Relaxed structures from a DFT study of EtI adsorbed on bare W(110)

They can include metastable forms and reference structures, such as a clean host or a free molecule. Learned potentials proposed many of the starting structures, and made any amorphous part.

A slab (C2H5IW64), relaxed in r2SCAN+rVV10 with the first 32 atoms held:
72
Lattice="10.9511 0 0 -3.6504 10.3248 0 0 0 28" pbc="T T F"
W 0.913 1.291 5
W 3.65 1.291 5
W 6.388 1.291 5
W 9.126 1.291 5
W 0 3.872 5
W 2.738 3.872 5
W 5.476 3.872 5
W 8.213 3.872 5
W -0.913 6.453 5
W 1.825 6.453 5
W 4.563 6.453 5
W 7.301 6.453 5
W -1.825 9.034 5
W 0.913 9.034 5
W 3.65 9.034 5
W 6.388 9.034 5
W 0 0 7.235
W 2.738 0 7.235
W 5.476 0 7.235
W 8.213 0 7.235
W -0.913 2.581 7.235
W 1.825 2.581 7.235
W 4.563 2.581 7.235
W 7.301 2.581 7.235
W -1.825 5.162 7.235
W 0.913 5.162 7.235
W 3.65 5.162 7.235
W 6.388 5.162 7.235
W -2.738 7.744 7.235
W 0 7.744 7.235
W 2.738 7.744 7.235
W 5.476 7.744 7.235
W 0.91 1.291 9.475
W 3.642 1.287 9.473
W 6.386 1.294 9.486
W 9.12 1.295 9.482
W 0.002 3.871 9.474
W 2.743 3.867 9.48
W 5.478 3.865 9.484
W 8.224 3.872 9.47
W -0.911 6.454 9.481
W 1.825 6.452 9.478
W 4.559 6.455 9.47
W 7.3 6.454 9.478
W -1.827 9.033 9.482
W 0.914 9.031 9.477
W 3.652 9.034 9.472
W 6.387 9.036 9.479
W 10.948 0 11.642
W -0.911 2.58 11.641
W 1.825 2.585 11.642
W -1.816 5.166 11.635
W 0.913 5.164 11.642
W 3.653 5.175 11.642
W 6.393 5.191 11.609
W -2.735 7.745 11.649
W -0.001 7.743 11.647
W 2.741 7.738 11.646
W 5.47 7.748 11.642
W -0.921 10.323 11.636
W 1.82 10.288 11.616
W 4.56 10.306 11.644
W 4.529 2.6 11.691
W 7.332 2.572 11.69
I 5.933 2.37 14.118
H 3.791 4.747 14.55
H 6.316 5.015 14.513
C 5.803 4.347 15.21
C 4.374 4.71 15.477
H 4.329 5.708 15.924
H 6.409 4.174 16.098
H 3.89 4.008 16.157

A slab (C2H5IW64), relaxed in r2SCAN+rVV10 with the first 32 atoms held:
72
Lattice="10.9511 0 0 -3.6504 10.3248 0 0 0 28" pbc="T T F"
W 0.913 1.291 5
W 3.65 1.291 5
W 6.388 1.291 5
W 9.126 1.291 5
W 0 3.872 5
W 2.738 3.872 5
W 5.476 3.872 5
W 8.213 3.872 5
W -0.913 6.453 5
W 1.825 6.453 5
W 4.563 6.453 5
W 7.301 6.453 5
W -1.825 9.034 5
W 0.913 9.034 5
W 3.65 9.034 5
W 6.388 9.034 5
W 0 0 7.235
W 2.738 0 7.235
W 5.476 0 7.235
W 8.213 0 7.235
W -0.913 2.581 7.235
W 1.825 2.581 7.235
W 4.563 2.581 7.235
W 7.301 2.581 7.235
W -1.825 5.162 7.235
W 0.913 5.162 7.235
W 3.65 5.162 7.235
W 6.388 5.162 7.235
W -2.738 7.744 7.235
W 0 7.744 7.235
W 2.738 7.744 7.235
W 5.476 7.744 7.235
W 0.902 1.29 9.47
W 3.648 1.297 9.484
W 6.383 1.295 9.481
W 9.123 1.291 9.474
W 0.006 3.867 9.482
W 2.74 3.868 9.486
W 5.484 3.875 9.473
W 8.215 3.871 9.475
W -0.912 6.452 9.479
W 1.823 6.453 9.472
W 4.562 6.456 9.477
W 7.303 6.455 9.482
W -1.824 9.033 9.478
W 0.917 9.032 9.47
W 3.65 9.035 9.478
W 6.387 9.033 9.482
W -0.914 2.583 11.641
W 7.301 2.578 11.642
W -1.822 5.162 11.642
W 0.915 5.181 11.644
W 3.656 5.198 11.617
W 6.396 5.163 11.636
W 0.006 7.739 11.641
W 2.734 7.749 11.646
W 5.476 7.744 11.648
W 8.21 7.742 11.649
W -0.917 10.296 11.608
W 1.822 10.311 11.642
W 4.562 10.323 11.642
W 7.291 10.321 11.635
W 1.794 2.591 11.69
W 4.596 2.562 11.692
I 3.192 2.783 14.118
H 2.772 0.141 14.494
H 5.305 0.376 14.535
C 3.296 0.796 15.195
C 4.718 0.408 15.461
H 1.096 9.727 15.893
H 2.691 0.971 16.084
H 5.21 1.092 16.154

A slab (C2H5IW64), relaxed in r2SCAN+rVV10 with the first 32 atoms held:
72
Lattice="10.9511 0 0 -3.6504 10.3248 0 0 0 28" pbc="T T F"
W 0.913 1.291 5
W 3.65 1.291 5
W 6.388 1.291 5
W 9.126 1.291 5
W 0 3.872 5
W 2.738 3.872 5
W 5.476 3.872 5
W 8.213 3.872 5
W -0.913 6.453 5
W 1.825 6.453 5
W 4.563 6.453 5
W 7.301 6.453 5
W -1.825 9.034 5
W 0.913 9.034 5
W 3.65 9.034 5
W 6.388 9.034 5
W 0 0 7.235
W 2.738 0 7.235
W 5.476 0 7.235
W 8.213 0 7.235
W -0.913 2.581 7.235
W 1.825 2.581 7.235
W 4.563 2.581 7.235
W 7.301 2.581 7.235
W -1.825 5.162 7.235
W 0.913 5.162 7.235
W 3.65 5.162 7.235
W 6.388 5.162 7.235
W -2.738 7.744 7.235
W 0 7.744 7.235
W 2.738 7.744 7.235
W 5.476 7.744 7.235
W 0.911 1.289 9.482
W 3.652 1.289 9.477
W 6.393 1.288 9.469
W 9.126 1.291 9.479
W -0.003 3.873 9.475
W 2.727 3.871 9.469
W 5.473 3.878 9.485
W 8.208 3.877 9.481
W 1.831 6.448 9.481
W 4.566 6.449 9.485
W -0.911 6.453 9.475
W 7.309 6.455 9.474
W -1.823 9.036 9.482
W 0.914 9.033 9.478
W 3.648 9.035 9.472
W 6.387 9.037 9.477
W 0.002 0 11.648
W 8.211 0.006 11.646
W 1.817 2.578 11.633
W 4.562 2.554 11.608
W 7.298 2.568 11.641
W 10.038 2.58 11.644
W 0.91 5.164 11.64
W 9.126 5.159 11.643
W -2.729 7.745 11.637
W 0.003 7.743 11.642
W 2.74 7.763 11.642
W 5.483 7.779 11.616
W -0.916 10.323 11.648
W 1.831 10.321 11.642
W 6.42 5.142 11.694
W 3.619 5.172 11.69
I 4.984 5.374 14.122
H 5.326 2.724 14.468
H 2.828 3.073 14.779
C 4.911 3.401 15.219
C 3.504 3.091 15.639
H 5.616 3.546 16.036
H 3.476 2.095 16.093
H 3.125 3.806 16.369

A slab (C2H5IW64), relaxed in r2SCAN+rVV10 with the first 32 atoms held:
72
Lattice="10.9511 0 0 -3.6504 10.3248 0 0 0 28" pbc="T T F"
W 0.913 1.291 5
W 3.65 1.291 5
W 6.388 1.291 5
W 9.126 1.291 5
W 0 3.872 5
W 2.738 3.872 5
W 5.476 3.872 5
W 8.213 3.872 5
W -0.913 6.453 5
W 1.825 6.453 5
W 4.563 6.453 5
W 7.301 6.453 5
W -1.825 9.034 5
W 0.913 9.034 5
W 3.65 9.034 5
W 6.388 9.034 5
W 0 0 7.235
W 2.738 0 7.235
W 5.476 0 7.235
W 8.213 0 7.235
W -0.913 2.581 7.235
W 1.825 2.581 7.235
W 4.563 2.581 7.235
W 7.301 2.581 7.235
W -1.825 5.162 7.235
W 0.913 5.162 7.235
W 3.65 5.162 7.235
W 6.388 5.162 7.235
W -2.738 7.744 7.235
W 0 7.744 7.235
W 2.738 7.744 7.235
W 5.476 7.744 7.235
W 0.912 1.289 9.482
W 3.652 1.288 9.475
W 6.387 1.292 9.475
W 9.127 1.293 9.482
W -0.002 3.873 9.478
W 2.74 3.861 9.469
W 5.469 3.876 9.482
W 8.212 3.872 9.478
W -0.916 6.456 9.469
W 1.832 6.453 9.485
W 4.559 6.454 9.485
W 7.302 6.451 9.472
W -1.824 9.035 9.479
W 0.919 9.031 9.481
W 3.65 9.043 9.475
W 6.391 9.034 9.477
W 0 0.002 11.648
W 8.212 0.009 11.637
W 1.825 2.572 11.633
W 4.565 2.58 11.64
W 7.299 2.584 11.642
W 10.038 2.578 11.648
W 0.887 5.152 11.608
W 6.406 5.171 11.642
W 9.12 5.167 11.642
W -2.731 7.743 11.646
W -0.011 7.737 11.641
W 5.507 7.763 11.615
W -0.913 10.324 11.644
W 1.822 10.323 11.643
W 3.669 5.136 11.691
W 2.708 7.768 11.694
I 3.414 6.496 14.121
H 0.795 5.98 14.485
H 1.911 3.718 14.772
C 1.574 5.796 15.229
C 1.726 4.36 15.638
H 0.795 4.017 16.101
H 1.497 6.505 16.052
H 2.533 4.22 16.359

A slab (C2H5IW64), relaxed in r2SCAN+rVV10 with the first 32 atoms held:
72
Lattice="10.9511 0 0 -3.6504 10.3248 0 0 0 28" pbc="T T F"
W 0.913 1.291 5
W 3.65 1.291 5
W 6.388 1.291 5
W 9.126 1.291 5
W 0 3.872 5
W 2.738 3.872 5
W 5.476 3.872 5
W 8.213 3.872 5
W -0.913 6.453 5
W 1.825 6.453 5
W 4.563 6.453 5
W 7.301 6.453 5
W -1.825 9.034 5
W 0.913 9.034 5
W 3.65 9.034 5
W 6.388 9.034 5
W 0 0 7.235
W 2.738 0 7.235
W 5.476 0 7.235
W 8.213 0 7.235
W -0.913 2.581 7.235
W 1.825 2.581 7.235
W 4.563 2.581 7.235
W 7.301 2.581 7.235
W -1.825 5.162 7.235
W 0.913 5.162 7.235
W 3.65 5.162 7.235
W 6.388 5.162 7.235
W -2.738 7.744 7.235
W 0 7.744 7.235
W 2.738 7.744 7.235
W 5.476 7.744 7.235
W 0.91 1.295 9.474
W 3.658 1.287 9.485
W 6.389 1.293 9.471
W 9.126 1.29 9.477
W -0.001 3.873 9.48
W 2.728 3.869 9.461
W 5.469 3.877 9.49
W 8.208 3.872 9.482
W 1.823 6.449 9.478
W -0.923 6.451 9.463
W 4.566 6.452 9.485
W 7.294 6.456 9.489
W -1.825 9.033 9.484
W 0.918 9.034 9.481
W 3.65 9.039 9.485
W 6.388 9.044 9.464
W 2.676 0.032 11.627
W 10.939 0.005 11.642
W 1.824 2.585 11.64
W 4.557 2.572 11.613
W 7.295 2.571 11.637
W 10.032 2.584 11.641
W -1.816 5.176 11.642
W 0.923 5.162 11.624
W -2.717 7.758 11.634
W 2.742 7.753 11.631
W 4.577 10.322 11.636
W 6.446 5.124 11.673
W 3.613 5.177 11.671
W -0.017 7.77 11.674
W 5.476 7.776 11.677
W 1.821 10.313 11.745
C 1.505 8.579 13.384
H 5.194 0.546 13.654
H 0.537 8.042 13.66
H 2.292 7.882 13.774
I 5.12 6.062 13.962
C 1.565 9.86 14.211
H 2.471 9.908 14.813
H 0.677 9.969 14.836

A slab (C2H5IW64), relaxed in rev-vdW-DF2 with the first 32 atoms held:
72
Lattice="10.9873 0 0 -3.6624 10.3589 0 0 0 28.0924" pbc="T T F"
W 0.916 1.295 5.016
W 3.662 1.295 5.016
W 6.409 1.295 5.016
W 9.156 1.295 5.016
W 0 3.885 5.016
W 2.747 3.885 5.016
W 5.494 3.885 5.016
W 8.24 3.885 5.016
W -0.916 6.474 5.016
W 1.831 6.474 5.016
W 4.578 6.474 5.016
W 7.325 6.474 5.016
W -1.831 9.064 5.016
W 0.916 9.064 5.016
W 3.662 9.064 5.016
W 6.409 9.064 5.016
W 0 0 7.259
W 2.747 0 7.259
W 5.494 0 7.259
W 8.24 0 7.259
W -0.916 2.59 7.259
W 1.831 2.59 7.259
W 4.578 2.59 7.259
W 7.325 2.59 7.259
W -1.831 5.179 7.259
W 0.916 5.179 7.259
W 3.662 5.179 7.259
W 6.409 5.179 7.259
W -2.747 7.77 7.259
W 0 7.77 7.259
W 2.747 7.77 7.259
W 5.494 7.77 7.259
W 0.904 1.294 9.497
W 3.66 1.302 9.511
W 6.404 1.301 9.508
W 9.153 1.296 9.502
W 0.007 3.879 9.509
W 2.749 3.88 9.512
W 5.502 3.888 9.501
W 8.243 3.884 9.503
W -0.915 6.473 9.505
W 1.83 6.475 9.5
W 4.577 6.478 9.502
W 7.325 6.475 9.509
W -1.83 9.062 9.504
W 0.92 9.062 9.497
W 3.662 9.065 9.505
W 6.409 9.064 9.509
W 3.672 5.218 11.648
W -0.924 10.329 11.64
W 8.239 0 11.675
W 1.799 2.599 11.716
W 4.614 2.568 11.721
W 7.326 2.588 11.675
W 10.07 2.59 11.675
W -1.828 5.178 11.675
W 0.918 5.199 11.675
W 6.419 5.183 11.669
W 0.006 7.764 11.675
W 2.744 7.776 11.679
W 5.494 7.77 11.68
W 8.238 7.766 11.681
W 1.827 10.346 11.673
W 7.315 10.353 11.669
I 3.205 2.831 14.162
H 2.796 0.171 14.579
H 5.334 0.409 14.634
C 3.314 0.839 15.283
C 4.742 0.466 15.565
H 1.115 9.825 16.03
H 2.696 1.032 16.169
H 5.233 1.177 16.245

A slab (C2H5IW64), relaxed in vdW-DF2 with the first 32 atoms held:
72
Lattice="11.2424 0 0 -3.7475 10.5994 0 0 0 28.7448" pbc="T T F"
W 0.937 1.325 5.133
W 3.747 1.325 5.133
W 6.558 1.325 5.133
W 9.369 1.325 5.133
W 0 3.975 5.133
W 2.811 3.975 5.133
W 5.622 3.975 5.133
W 8.431 3.975 5.133
W -0.937 6.625 5.133
W 1.873 6.625 5.133
W 4.684 6.625 5.133
W 7.495 6.625 5.133
W -1.874 9.274 5.133
W 0.937 9.274 5.133
W 3.747 9.274 5.133
W 6.558 9.274 5.133
W 0 0 7.428
W 2.811 0 7.428
W 5.622 0 7.428
W 8.431 0 7.428
W -0.937 2.65 7.428
W 1.873 2.65 7.428
W 4.684 2.65 7.428
W 7.495 2.65 7.428
W -1.874 5.299 7.428
W 0.937 5.299 7.428
W 3.747 5.299 7.428
W 6.558 5.299 7.428
W -2.811 7.95 7.428
W 0 7.95 7.428
W 2.811 7.95 7.428
W 5.622 7.95 7.428
W 0.927 1.325 9.724
W 3.746 1.333 9.737
W 6.551 1.331 9.732
W 9.366 1.326 9.727
W 0.008 3.968 9.734
W 2.813 3.969 9.74
W 5.627 3.976 9.729
W 8.434 3.974 9.727
W -0.936 6.623 9.729
W 1.872 6.625 9.723
W 4.683 6.629 9.726
W 7.495 6.625 9.734
W -1.873 9.273 9.728
W 0.941 9.272 9.72
W 3.748 9.275 9.729
W 6.558 9.274 9.733
W -0.937 2.648 11.949
W 7.495 2.65 11.95
W 0.938 5.321 11.949
W 3.759 5.346 11.921
W 6.569 5.308 11.945
W -0.948 10.562 11.911
W 1.868 10.586 11.945
W 7.485 10.591 11.945
W 8.429 0.001 11.95
W 4.723 2.627 12
W 1.838 2.658 11.995
W -1.87 5.297 11.95
W 0.006 7.943 11.95
W 8.428 7.945 11.958
W 2.808 7.957 11.953
W 5.623 7.952 11.956
I 3.282 2.925 14.598
H 2.872 0.221 15.181
H 5.411 0.401 15.213
C 3.398 0.896 15.851
C 4.836 0.527 16.135
H 2.799 1.152 16.721
H 1.119 10.168 16.667
H 5.335 1.272 16.758

A slab (C2H5IW64), relaxed in rev-vdW-DF2 with the first 32 atoms held:
72
Lattice="10.9873 0 0 -3.6624 10.3589 0 0 0 28.0924" pbc="T T F"
W 0.916 1.295 5.016
W 3.662 1.295 5.016
W 6.409 1.295 5.016
W 9.156 1.295 5.016
W 0 3.885 5.016
W 2.747 3.885 5.016
W 5.494 3.885 5.016
W 8.24 3.885 5.016
W -0.916 6.474 5.016
W 1.831 6.474 5.016
W 4.578 6.474 5.016
W 7.325 6.474 5.016
W -1.831 9.064 5.016
W 0.916 9.064 5.016
W 3.662 9.064 5.016
W 6.409 9.064 5.016
W 0 0 7.259
W 2.747 0 7.259
W 5.494 0 7.259
W 8.24 0 7.259
W -0.916 2.59 7.259
W 1.831 2.59 7.259
W 4.578 2.59 7.259
W 7.325 2.59 7.259
W -1.831 5.179 7.259
W 0.916 5.179 7.259
W 3.662 5.179 7.259
W 6.409 5.179 7.259
W -2.747 7.77 7.259
W 0 7.77 7.259
W 2.747 7.77 7.259
W 5.494 7.77 7.259
W 0.913 1.3 9.503
W 3.67 1.292 9.511
W 6.409 1.296 9.5
W 9.156 1.295 9.505
W -0.001 3.887 9.507
W 2.737 3.883 9.49
W 5.488 3.891 9.517
W 8.235 3.885 9.511
W -0.924 6.473 9.491
W 1.829 6.47 9.506
W 4.58 6.474 9.511
W 7.318 6.477 9.517
W -1.831 9.061 9.51
W 0.921 9.065 9.508
W 3.663 9.07 9.511
W 6.409 9.075 9.492
W 4.568 2.579 11.645
W 2.688 0.032 11.659
W 8.256 0 11.669
W 10.977 0.007 11.676
W 1.828 2.593 11.675
W 7.317 2.578 11.671
W 10.065 2.591 11.676
W 6.473 5.137 11.702
W -1.822 5.194 11.675
W 0.923 5.178 11.658
W 3.626 5.196 11.702
W -2.726 7.788 11.666
W -0.017 7.798 11.706
W 2.756 7.775 11.658
W 5.492 7.8 11.706
W 1.824 10.344 11.772
C 1.525 8.604 13.419
H 5.213 0.543 13.702
H 0.549 8.064 13.7
H 2.317 7.891 13.8
I 5.162 6.065 14.011
C 1.599 9.884 14.257
H 2.527 9.935 14.842
H 0.72 9.982 14.912

A slab (C2H5IW64), relaxed in vdW-DF2 with the first 32 atoms held:
72
Lattice="11.2424 0 0 -3.7475 10.5994 0 0 0 28.7448" pbc="T T F"
W 0.937 1.325 5.133
W 3.747 1.325 5.133
W 6.558 1.325 5.133
W 9.369 1.325 5.133
W 0 3.975 5.133
W 2.811 3.975 5.133
W 5.622 3.975 5.133
W 8.431 3.975 5.133
W -0.937 6.625 5.133
W 1.873 6.625 5.133
W 4.684 6.625 5.133
W 7.495 6.625 5.133
W -1.874 9.274 5.133
W 0.937 9.274 5.133
W 3.747 9.274 5.133
W 6.558 9.274 5.133
W 0 0 7.428
W 2.811 0 7.428
W 5.622 0 7.428
W 8.431 0 7.428
W -0.937 2.65 7.428
W 1.873 2.65 7.428
W 4.684 2.65 7.428
W 7.495 2.65 7.428
W -1.874 5.299 7.428
W 0.937 5.299 7.428
W 3.747 5.299 7.428
W 6.558 5.299 7.428
W -2.811 7.95 7.428
W 0 7.95 7.428
W 2.811 7.95 7.428
W 5.622 7.95 7.428
W 0.936 1.323 9.731
W 3.745 1.324 9.72
W 6.558 1.327 9.72
W 9.37 1.33 9.729
W -0.003 3.972 9.725
W 2.802 3.971 9.708
W 5.619 3.982 9.737
W 8.425 3.978 9.732
W -0.946 6.626 9.721
W 1.874 6.628 9.742
W 7.486 6.627 9.741
W -1.864 9.265 9.736
W 0.95 9.262 9.743
W 3.767 9.273 9.72
W 6.562 9.284 9.718
W 4.677 6.637 9.751
W 0.002 0 11.943
W 2.808 0.021 11.947
W 5.628 0.047 11.922
W 1.874 2.636 11.943
W 4.676 2.642 11.925
W 10.294 2.648 11.95
W 0.922 5.256 11.909
W 9.362 5.306 11.947
W -2.781 7.96 11.932
W 4.69 10.592 11.931
W 7.492 2.653 11.954
W 3.69 5.279 11.955
W 6.613 5.259 11.981
W 0 7.97 12.013
W 5.582 7.992 11.969
W 2.733 7.968 12.056
H 0.454 7.881 14.125
C 1.573 8.03 14.079
I 5.25 6.233 14.407
H 1.929 7.098 14.531
H 1.544 10.172 14.63
C 1.883 9.209 15.033
H 2.957 9.285 15.216
H 1.385 9.08 16.002
